Relaxed structures: P63/mmc Ru(0001) on Cmcm InPO4(010)

12 cells of Ru(0001) on 2 of InPO4(010), with [11-20] along [100]; the film is strained by −1.3% and −3.3% in the plane and +1.2% along its normal. The learned potential PET-MAD placed the film on the substrate, for up to three pairs of terminations. DFT then relaxed up to 6 Å on each side of the interface, with the rest of the substrate held and the rest of the film rigid, and the same atoms of each slab alone.

The interface (In20O80P20Ru72), relaxed in r2SCAN+rVV10:
192
Lattice="5.3292 0 0 0 13.5666 0 0 0 44.8" pbc="T T F"
O 3.401 3.789 6.668
O 3.394 6.385 6.664
O 3.401 10.573 6.668
O 3.394 13.168 6.664
P 2.889 5.087 7.298
P 2.889 11.87 7.298
O 1.306 5.084 7.552
O 1.306 11.868 7.552
In 5.055 3.429 8.205
In 5.054 6.747 8.205
In 5.055 10.212 8.205
In 5.054 13.53 8.205
O 1.202 1.693 8.359
O 3.814 1.696 8.411
O 1.202 8.476 8.359
O 3.814 8.479 8.411
O 3.697 5.09 8.667
O 3.697 11.873 8.667
P 2.501 1.695 9.29
P 2.501 8.478 9.29
O 2.547 0.417 10.091
O 2.547 2.973 10.089
O 2.547 7.201 10.091
O 2.547 9.756 10.089
O 0.037 3.777 10.246
O 0.035 6.397 10.246
O 0.037 10.56 10.246
O 0.035 13.181 10.246
P 0.006 5.087 11.008
P 0.006 11.87 11.008
O 1.273 5.088 11.913
O 4.056 5.088 11.913
O 1.273 11.871 11.913
O 4.056 11.871 11.913
In 2.665 0 12.148
In 2.665 3.392 12.148
In 2.665 6.783 12.148
In 2.665 10.175 12.148
O 1.273 1.696 12.383
O 4.056 1.696 12.383
O 1.273 8.479 12.383
O 4.056 8.479 12.383
P 0 1.696 13.291
P 0 8.479 13.291
O 0 0.405 14.078
O 0 2.986 14.078
O 0 7.189 14.078
O 0 9.77 14.078
O 2.665 3.797 14.189
O 2.665 6.378 14.189
O 2.665 10.58 14.189
O 2.665 13.161 14.189
P 2.665 5.088 14.976
P 2.665 11.871 14.976
O 1.392 5.088 15.885
O 3.937 5.088 15.885
O 1.392 11.871 15.885
O 3.937 11.871 15.885
In 0 0 16.12
In 0 3.392 16.12
In 0 6.783 16.12
In 0 10.175 16.12
O 1.392 1.696 16.355
O 3.937 1.696 16.355
O 1.392 8.479 16.355
O 3.937 8.479 16.355
P 2.665 1.696 17.264
P 2.665 8.479 17.264
O 2.665 0.405 18.051
O 2.665 2.986 18.051
O 2.665 7.189 18.051
O 2.665 9.77 18.051
O 0 3.797 18.161
O 0 6.378 18.161
O 0 10.58 18.161
O 0 13.161 18.161
P 0 5.088 18.948
P 0 11.871 18.948
O 1.273 5.088 19.857
O 4.056 5.088 19.857
O 1.273 11.871 19.857
O 4.056 11.871 19.857
In 2.665 0 20.092
In 2.665 3.392 20.092
In 2.665 6.783 20.092
In 2.665 10.175 20.092
O 1.273 1.696 20.327
O 4.056 1.696 20.327
O 1.273 8.479 20.327
O 4.056 8.479 20.327
P 0 1.773 21.242
P 0 8.529 21.247
O 0 3.236 21.695
O 0 9.97 21.761
O 2.665 4.072 22.149
O 2.664 13.377 22.148
O 2.664 6.638 22.152
O 0 7.385 22.223
O 2.665 10.803 22.171
O 5.329 0.67 22.263
P 2.664 5.363 22.944
P 2.664 12.106 22.958
In 5.328 3.798 23.637
In 5.328 10.518 23.712
O 1.401 5.364 23.889
O 3.927 5.364 23.89
O 1.381 12.118 23.875
O 3.947 12.119 23.875
O 1.368 2.231 23.983
O 3.96 2.232 23.985
O 1.356 8.844 24.012
O 3.971 8.844 24.012
In 0 0.329 24.536
In 5.329 7.053 24.532
P 2.663 2.142 24.784
P 2.664 8.926 24.814
O 2.662 0.765 25.442
O 2.664 10.246 25.562
O 2.663 7.639 25.689
O 2.661 3.345 25.772
Ru 5.324 0.918 27.422
Ru 2.659 0.881 27.538
Ru 1.342 3.205 27.495
Ru 3.977 3.205 27.496
Ru 5.324 5.475 27.458
Ru 1.334 7.721 27.471
Ru 3.985 7.721 27.473
Ru 5.324 9.998 27.547
Ru 1.276 12.225 27.523
Ru 4.042 12.225 27.523
Ru 2.659 5.448 27.552
Ru 2.659 10.031 27.591
Ru 5.324 3.94 29.548
Ru 1.309 1.68 29.555
Ru 4.008 1.68 29.555
Ru 2.659 3.936 29.579
Ru 1.311 6.198 29.569
Ru 4.007 6.198 29.569
Ru 5.324 8.448 29.57
Ru 2.659 8.455 29.583
Ru 1.311 10.725 29.595
Ru 4.006 10.725 29.595
Ru 2.659 12.974 29.617
Ru 5.323 12.993 29.556
Ru 2.659 0.943 31.729
Ru 5.323 0.945 31.716
Ru 1.323 3.199 31.718
Ru 3.995 3.199 31.718
Ru 2.659 5.465 31.714
Ru 5.323 5.461 31.733
Ru 1.323 7.722 31.731
Ru 3.994 7.722 31.732
Ru 2.659 9.98 31.743
Ru 5.323 9.981 31.743
Ru 1.324 12.248 31.736
Ru 3.993 12.248 31.736
Ru 1.326 1.676 33.898
Ru 3.991 1.676 33.898
Ru 2.659 3.937 33.898
Ru 5.323 3.937 33.898
Ru 1.326 6.199 33.898
Ru 3.991 6.199 33.898
Ru 2.659 8.46 33.898
Ru 5.323 8.46 33.898
Ru 1.326 10.721 33.898
Ru 3.991 10.721 33.898
Ru 2.659 12.982 33.898
Ru 5.323 12.982 33.898
Ru 2.659 0.934 36.066
Ru 5.324 0.934 36.066
Ru 1.327 3.195 36.066
Ru 3.992 3.195 36.066
Ru 2.659 5.456 36.066
Ru 5.324 5.456 36.066
Ru 1.327 7.717 36.066
Ru 3.992 7.717 36.066
Ru 2.659 9.978 36.066
Ru 5.324 9.978 36.066
Ru 1.327 12.239 36.066
Ru 3.992 12.239 36.066
Ru 1.328 1.673 38.148
Ru 3.992 1.673 38.148
Ru 2.66 3.934 38.148
Ru 5.325 3.934 38.148
Ru 1.328 6.195 38.148
Ru 3.992 6.195 38.148
Ru 2.66 8.456 38.148
Ru 5.325 8.456 38.148
Ru 1.328 10.717 38.148
Ru 3.992 10.717 38.148
Ru 2.66 12.978 38.148
Ru 5.325 12.978 38.148

The strained slab of P63/mmc Ru(0001) alone (Ru72), relaxed in r2SCAN+rVV10:
72
Lattice="5.3292 0 0 0 13.5666 0 0 0 24" pbc="T T F"
Ru 2.655 0.942 6.681
Ru 5.32 0.942 6.681
Ru 1.323 3.203 6.681
Ru 3.988 3.203 6.681
Ru 2.655 5.464 6.681
Ru 5.32 5.464 6.681
Ru 1.323 7.725 6.681
Ru 3.988 7.725 6.681
Ru 2.655 9.986 6.681
Ru 5.32 9.986 6.681
Ru 1.323 12.247 6.681
Ru 3.988 12.247 6.681
Ru 1.323 1.683 8.757
Ru 3.988 1.683 8.757
Ru 2.655 3.944 8.757
Ru 5.32 3.944 8.757
Ru 1.323 6.205 8.757
Ru 3.988 6.205 8.757
Ru 2.655 8.466 8.757
Ru 5.32 8.466 8.757
Ru 1.323 10.728 8.757
Ru 3.988 10.728 8.757
Ru 2.655 12.989 8.757
Ru 5.32 12.989 8.757
Ru 2.655 0.94 10.903
Ru 5.32 0.94 10.903
Ru 1.323 3.201 10.903
Ru 3.988 3.201 10.903
Ru 2.655 5.463 10.903
Ru 5.32 5.463 10.903
Ru 1.323 7.724 10.903
Ru 3.988 7.724 10.903
Ru 2.655 9.985 10.903
Ru 5.32 9.985 10.903
Ru 1.323 12.246 10.903
Ru 3.988 12.246 10.903
Ru 1.323 1.681 13.071
Ru 3.988 1.681 13.071
Ru 2.655 3.942 13.071
Ru 5.32 3.942 13.071
Ru 1.323 6.203 13.071
Ru 3.988 6.203 13.071
Ru 2.655 8.464 13.071
Ru 5.32 8.464 13.071
Ru 1.323 10.726 13.071
Ru 3.988 10.726 13.071
Ru 2.655 12.987 13.071
Ru 5.32 12.987 13.071
Ru 2.656 0.939 15.239
Ru 5.321 0.939 15.239
Ru 1.324 3.2 15.239
Ru 3.988 3.2 15.239
Ru 2.656 5.461 15.239
Ru 5.321 5.461 15.239
Ru 1.324 7.722 15.239
Ru 3.988 7.722 15.239
Ru 2.656 9.983 15.239
Ru 5.321 9.983 15.239
Ru 1.324 12.244 15.239
Ru 3.988 12.244 15.239
Ru 1.324 1.677 17.321
Ru 3.989 1.677 17.321
Ru 2.657 3.938 17.321
Ru 5.321 3.938 17.321
Ru 1.324 6.199 17.321
Ru 3.989 6.199 17.321
Ru 2.657 8.461 17.321
Ru 5.321 8.461 17.321
Ru 1.324 10.722 17.321
Ru 3.989 10.722 17.321
Ru 2.657 12.983 17.321
Ru 5.321 12.983 17.321
